Relaxed structures from a DFT study of C at the coincidence interface of Mo(110) with Si-terminated 3C-SiC(111)

They can include metastable forms and reference structures, such as a clean host or a free molecule. Learned potentials proposed many of the starting structures, and made any amorphous part.

A slab (C41Mo70Si40, net moment 9.8 μB), relaxed in r2SCAN with the first 32 atoms held:
151
Lattice="-2.7286 7.7175 0 -10.9142 0 0 0 0 34.14" pbc="T T F"
Si -5.492 0.038 13.994
Si -0.035 0.038 13.994
Si -10.912 3.148 14.042
Si -5.455 3.148 14.042
Si -8.202 4.701 14.045
Si -2.745 4.701 14.045
Si -10.917 6.227 13.978
Si -5.46 6.227 13.978
Si -8.182 1.572 14.055
Si -2.725 1.572 14.055
C -7.278 0.025 14.513
C -1.821 0.025 14.513
C -10.006 4.699 14.537
C -4.549 4.699 14.537
C -12.711 6.24 14.628
C -7.254 6.24 14.628
C -7.26 3.145 14.731
C -1.803 3.145 14.731
C -10.028 1.592 14.758
C -4.571 1.592 14.758
Mo -12.339 5.031 16.548
Mo -6.882 5.031 16.548
Mo -11.343 2.441 16.65
Mo -8.581 2.448 16.601
Mo -5.886 2.441 16.65
Mo -3.124 2.448 16.601
Mo -13.046 7.61 16.584
Mo -10.358 7.602 16.65
Mo -7.589 7.61 16.584
Mo -4.901 7.602 16.65
Mo -9.587 5.02 16.657
Mo -4.13 5.02 16.657
Si -5.509 0.048 6.496
Si -0.052 0.048 6.497
Si -8.241 1.59 6.497
Si -2.784 1.59 6.497
Si -10.969 3.135 6.497
Si -5.512 3.135 6.497
Si -8.238 4.677 6.497
Si -2.781 4.677 6.497
Si -10.965 6.221 6.495
Si -5.508 6.221 6.495
C -7.32 0.047 7.095
C -1.863 0.047 7.095
C -10.052 1.593 7.098
C -4.595 1.593 7.098
C -7.323 3.133 7.097
C -1.866 3.133 7.097
C -10.049 4.677 7.095
C -4.592 4.677 7.095
C -12.776 6.221 7.094
C -7.319 6.221 7.094
Si -7.312 0.047 8.997
Si -1.855 0.047 8.997
Si -10.045 1.593 9.001
Si -4.588 1.593 9
Si -7.317 3.133 8.999
Si -1.86 3.133 8.999
Si -10.041 4.678 8.998
Si -4.584 4.677 8.998
Si -12.767 6.221 8.996
Si -7.309 6.221 8.996
C -9.122 0.053 9.604
C -3.665 0.053 9.604
C -6.401 1.59 9.617
C -0.944 1.59 9.617
C -9.128 3.136 9.619
C -3.671 3.136 9.619
C -11.852 4.672 9.605
C -6.395 4.672 9.605
C -9.118 6.221 9.609
C -3.661 6.221 9.609
Si -9.111 0.05 11.497
Si -3.654 0.05 11.497
Si -6.395 1.593 11.515
Si -0.937 1.593 11.515
Si -9.121 3.139 11.52
Si -3.664 3.139 11.52
Si -11.844 4.674 11.5
Si -6.387 4.674 11.5
Si -9.115 6.217 11.506
Si -3.658 6.217 11.506
C -10.913 0.052 12.11
C -5.456 0.052 12.11
C -8.213 1.604 12.142
C -2.756 1.604 12.142
C -10.937 3.123 12.138
C -5.48 3.123 12.138
C -8.185 4.674 12.13
C -2.728 4.674 12.13
C -10.933 6.219 12.081
C -5.477 6.219 12.081
Mo -9.492 1.16 18.831
Mo -6.757 1.176 18.797
Mo -4.038 1.159 18.835
Mo -1.299 1.177 18.794
Mo -10.436 3.726 18.782
Mo -7.704 3.744 18.825
Mo -4.983 3.728 18.783
Mo -2.245 3.746 18.823
Mo -11.342 6.297 18.825
Mo -8.586 6.312 18.836
Mo -5.892 6.298 18.824
Mo -3.129 6.313 18.838
Mo -11.325 2.449 21.035
Mo -5.864 2.446 21.043
Mo -8.598 2.454 21.035
Mo -3.147 2.453 21.013
Mo -12.22 5.008 21.041
Mo -6.777 5.019 21.038
Mo -4.055 5.028 21.049
Mo -13.143 7.592 21.023
Mo -7.694 7.595 21.046
Mo -9.507 5.035 21.059
Mo -10.408 7.584 21.056
Mo -4.965 7.592 21.059
Mo -1.337 1.18 23.229
Mo -3.133 6.289 23.241
Mo -9.488 1.171 23.257
Mo -6.774 1.154 23.273
Mo -4.057 1.154 23.288
Mo -7.673 3.736 23.279
Mo -4.952 3.728 23.264
Mo -2.22 3.74 23.272
Mo -10.408 3.753 23.294
Mo -11.322 6.32 23.283
Mo -8.597 6.301 23.3
Mo -5.874 6.307 23.272
Mo -13.226 7.659 25.353
Mo -8.573 2.424 25.492
Mo -5.87 2.438 25.503
Mo -11.305 2.464 25.513
Mo -3.123 2.45 25.517
Mo -9.478 4.986 25.527
Mo -6.789 5.024 25.529
Mo -4.023 5.027 25.506
Mo -4.964 7.572 25.504
Mo -12.195 5.075 25.603
Mo -10.437 7.533 25.587
Mo -7.705 7.58 25.551
C -11.984 6.79 26.943
Mo -9.49 1.073 27.582
Mo -1.284 1.118 27.599
Mo -3.996 1.209 27.592
Mo -6.741 1.323 27.63
Mo -10.42 3.593 27.556
Mo -7.586 3.639 27.635
Mo -2.263 3.663 27.631
Mo -4.949 3.804 27.634
Mo -5.798 6.34 27.593
Mo -3.02 6.303 27.601

A slab (C41Mo70Si40, net moment 6.7 μB), relaxed in r2SCAN with the first 32 atoms held:
151
Lattice="-2.7286 7.7175 0 -10.9142 0 0 0 0 34.14" pbc="T T F"
Si -5.492 0.038 13.994
Si -0.035 0.038 13.994
Si -10.912 3.148 14.042
Si -5.455 3.148 14.042
Si -8.202 4.701 14.045
Si -2.745 4.701 14.045
Si -10.917 6.227 13.978
Si -5.46 6.227 13.978
Si -8.182 1.572 14.055
Si -2.725 1.572 14.055
C -7.278 0.025 14.513
C -1.821 0.025 14.513
C -10.006 4.699 14.537
C -4.549 4.699 14.537
C -12.711 6.24 14.628
C -7.254 6.24 14.628
C -7.26 3.145 14.731
C -1.803 3.145 14.731
C -10.028 1.592 14.758
C -4.571 1.592 14.758
Mo -12.339 5.031 16.548
Mo -6.882 5.031 16.548
Mo -11.343 2.441 16.65
Mo -8.581 2.448 16.601
Mo -5.886 2.441 16.65
Mo -3.124 2.448 16.601
Mo -13.046 7.61 16.584
Mo -10.358 7.602 16.65
Mo -7.589 7.61 16.584
Mo -4.901 7.602 16.65
Mo -9.587 5.02 16.657
Mo -4.13 5.02 16.657
C -10.052 1.592 5.704
Si -5.514 0.061 6.446
Si -2.803 1.597 6.441
Si -5.519 3.127 6.448
Si -8.225 4.695 6.439
Si -2.784 4.688 6.434
Si -10.967 6.195 6.425
Si -5.498 6.226 6.443
Si -10.927 0.117 6.585
Si -8.329 1.586 6.586
Si -10.926 3.069 6.582
C -7.357 0.045 7.031
C -1.837 0.074 7.035
C -7.358 3.121 7.037
C -1.842 3.126 7.03
C -10.037 4.647 7.04
C -12.771 6.248 7.036
C -4.602 1.596 7.072
C -4.593 4.674 7.059
C -7.316 6.236 7.06
C -10.057 1.593 7.381
Si -7.322 0.047 8.983
Si -1.851 0.055 8.986
Si -4.589 1.595 8.979
Si -7.326 3.132 8.986
Si -1.858 3.13 8.985
Si -10.037 4.672 8.985
Si -4.584 4.678 8.972
Si -12.765 6.228 8.986
Si -7.308 6.224 8.969
Si -10.047 1.595 9.18
C -9.115 0.038 9.633
C -3.662 0.054 9.572
C -6.406 1.589 9.587
C -0.963 1.593 9.646
C -3.668 3.138 9.584
C -9.121 3.153 9.649
C -11.851 4.673 9.569
C -6.397 4.671 9.568
C -9.121 6.222 9.569
C -3.66 6.224 9.578
Si -9.104 0.037 11.525
Si -3.655 0.05 11.488
Si -6.396 1.594 11.509
Si -0.956 1.594 11.543
Si -3.664 3.142 11.509
Si -9.112 3.154 11.546
Si -11.844 4.673 11.494
Si -6.385 4.676 11.488
Si -9.113 6.218 11.497
Si -3.658 6.217 11.499
C -10.915 0.051 12.102
C -5.458 0.052 12.089
C -8.211 1.605 12.135
C -2.767 1.605 12.136
C -10.938 3.126 12.129
C -5.479 3.126 12.115
C -8.177 4.685 12.121
C -2.727 4.675 12.109
C -10.927 6.209 12.073
C -5.475 6.219 12.059
Mo -9.499 1.158 18.832
Mo -6.763 1.177 18.795
Mo -4.043 1.157 18.833
Mo -1.304 1.175 18.791
Mo -10.445 3.723 18.785
Mo -7.71 3.744 18.82
Mo -4.99 3.725 18.782
Mo -2.252 3.743 18.821
Mo -11.349 6.296 18.822
Mo -8.595 6.312 18.836
Mo -5.896 6.296 18.825
Mo -3.135 6.311 18.838
Mo -11.339 2.448 21.037
Mo -8.609 2.447 21.035
Mo -5.877 2.447 21.037
Mo -3.152 2.447 21.013
Mo -12.235 5.013 21.045
Mo -6.788 5.019 21.029
Mo -13.154 7.59 21.025
Mo -7.707 7.597 21.041
Mo -9.518 5.032 21.052
Mo -4.058 5.025 21.051
Mo -10.428 7.582 21.059
Mo -4.973 7.589 21.058
Mo -1.335 1.162 23.249
Mo -6.793 1.144 23.274
Mo -9.522 1.16 23.274
Mo -4.072 1.151 23.275
Mo -10.427 3.747 23.278
Mo -7.701 3.731 23.273
Mo -4.97 3.728 23.254
Mo -2.236 3.741 23.273
Mo -11.339 6.313 23.285
Mo -8.611 6.294 23.287
Mo -5.89 6.307 23.253
Mo -3.146 6.301 23.255
Mo -8.612 2.444 25.47
Mo -5.9 2.439 25.494
Mo -3.155 2.444 25.51
Mo -11.325 2.451 25.494
Mo -12.255 5.028 25.54
Mo -9.533 5.022 25.523
Mo -6.806 5.022 25.503
Mo -4.073 5.021 25.478
Mo -13.148 7.584 25.503
Mo -10.421 7.584 25.523
Mo -7.7 7.577 25.539
Mo -4.966 7.585 25.479
Mo -1.304 1.114 27.63
Mo -9.612 1.219 27.61
Mo -4.01 1.178 27.567
Mo -6.828 1.288 27.569
Mo -10.403 3.596 27.567
Mo -7.614 3.665 27.612
Mo -2.302 3.711 27.568
Mo -5.012 3.771 27.629
Mo -5.775 6.281 27.632
Mo -3.268 6.323 27.633

A slab (C41Mo70Si40, net moment 9.8 μB), relaxed in r2SCAN with the first 32 atoms held:
151
Lattice="-2.7286 7.7175 0 -10.9142 0 0 0 0 34.14" pbc="T T F"
Si -5.492 0.038 13.994
Si -0.035 0.038 13.994
Si -10.912 3.148 14.042
Si -5.455 3.148 14.042
Si -8.202 4.701 14.045
Si -2.745 4.701 14.045
Si -10.917 6.227 13.978
Si -5.46 6.227 13.978
Si -8.182 1.572 14.055
Si -2.725 1.572 14.055
C -7.278 0.025 14.513
C -1.821 0.025 14.513
C -10.006 4.699 14.537
C -4.549 4.699 14.537
C -12.711 6.24 14.628
C -7.254 6.24 14.628
C -7.26 3.145 14.731
C -1.803 3.145 14.731
C -10.028 1.592 14.758
C -4.571 1.592 14.758
Mo -12.339 5.031 16.548
Mo -6.882 5.031 16.548
Mo -11.343 2.441 16.65
Mo -8.581 2.448 16.601
Mo -5.886 2.441 16.65
Mo -3.124 2.448 16.601
Mo -13.046 7.61 16.584
Mo -10.358 7.602 16.65
Mo -7.589 7.61 16.584
Mo -4.901 7.602 16.65
Mo -9.587 5.02 16.657
Mo -4.13 5.02 16.657
Si -5.509 0.048 6.497
Si -0.052 0.048 6.497
Si -8.241 1.59 6.498
Si -2.784 1.59 6.498
Si -10.969 3.135 6.498
Si -5.512 3.135 6.498
Si -8.239 4.677 6.497
Si -2.781 4.677 6.497
Si -10.966 6.221 6.496
Si -5.509 6.221 6.496
C -7.32 0.047 7.095
C -1.863 0.047 7.095
C -10.052 1.593 7.098
C -4.595 1.593 7.098
C -7.324 3.133 7.097
C -1.866 3.133 7.097
C -10.049 4.678 7.095
C -4.592 4.678 7.095
C -12.776 6.222 7.094
C -7.319 6.222 7.094
Si -7.312 0.047 8.997
Si -1.855 0.047 8.997
Si -10.045 1.594 9.001
Si -4.588 1.594 9.001
Si -7.317 3.133 8.999
Si -1.86 3.133 8.999
Si -10.041 4.678 8.998
Si -4.584 4.678 8.998
Si -12.767 6.221 8.996
Si -7.31 6.221 8.996
C -9.122 0.053 9.604
C -3.665 0.053 9.604
C -6.402 1.59 9.618
C -0.944 1.59 9.618
C -9.128 3.137 9.619
C -3.671 3.137 9.619
C -11.853 4.672 9.605
C -6.396 4.672 9.605
C -9.118 6.221 9.61
C -3.661 6.221 9.61
Si -3.655 0.05 11.497
Si -9.112 0.05 11.497
Si -6.395 1.593 11.515
Si -0.938 1.593 11.515
Si -9.121 3.14 11.52
Si -3.664 3.14 11.52
Si -11.844 4.675 11.5
Si -6.387 4.675 11.5
Si -9.115 6.217 11.506
Si -3.658 6.217 11.506
C -10.914 0.052 12.11
C -5.456 0.052 12.11
C -8.213 1.604 12.142
C -2.756 1.604 12.142
C -10.937 3.124 12.138
C -5.48 3.124 12.138
C -8.185 4.675 12.13
C -2.728 4.674 12.13
C -10.934 6.219 12.081
C -5.477 6.219 12.081
Mo -9.498 1.158 18.833
Mo -6.764 1.177 18.797
Mo -4.044 1.157 18.833
Mo -1.303 1.175 18.792
Mo -10.441 3.722 18.788
Mo -7.708 3.743 18.821
Mo -4.988 3.723 18.781
Mo -2.247 3.741 18.819
Mo -11.347 6.296 18.824
Mo -8.595 6.31 18.837
Mo -5.895 6.298 18.823
Mo -3.131 6.31 18.84
Mo -11.333 2.446 21.041
Mo -8.604 2.444 21.047
Mo -5.875 2.449 21.042
Mo -3.149 2.452 21.012
Mo -12.23 5.014 21.043
Mo -6.782 5.013 21.028
Mo -4.047 5.026 21.036
Mo -13.148 7.594 21.03
Mo -7.706 7.6 21.039
Mo -9.515 5.031 21.054
Mo -10.427 7.587 21.069
Mo -4.969 7.589 21.055
Mo -5.86 6.3 23.22
Mo -6.799 1.138 23.302
Mo -9.513 1.159 23.304
Mo -4.068 1.165 23.273
Mo -1.325 1.171 23.251
Mo -10.423 3.747 23.284
Mo -7.689 3.72 23.279
Mo -4.97 3.719 23.259
Mo -2.235 3.749 23.273
Mo -11.346 6.325 23.288
Mo -8.617 6.287 23.261
Mo -3.142 6.304 23.256
Mo -7.627 7.523 25.413
Mo -11.337 2.473 25.496
Mo -8.619 2.464 25.522
Mo -3.158 2.46 25.513
Mo -9.55 5.031 25.482
Mo -6.773 5.034 25.454
Mo -4.073 5.024 25.48
Mo -12.253 5.055 25.527
Mo -13.144 7.599 25.522
Mo -4.931 7.609 25.474
Mo -5.921 2.457 25.57
Mo -10.37 7.618 25.631
C -6.032 0.554 26.937
Mo -4.082 1.188 27.547
Mo -10.463 3.68 27.563
Mo -2.322 3.702 27.566
Mo -7.687 3.974 27.602
Mo -5.732 6.306 27.628
Mo -3.257 6.338 27.64
Mo -1.323 1.152 27.655
Mo -9.672 1.3 27.657
Mo -5.036 3.804 27.683
Mo -7.119 1.694 28.078
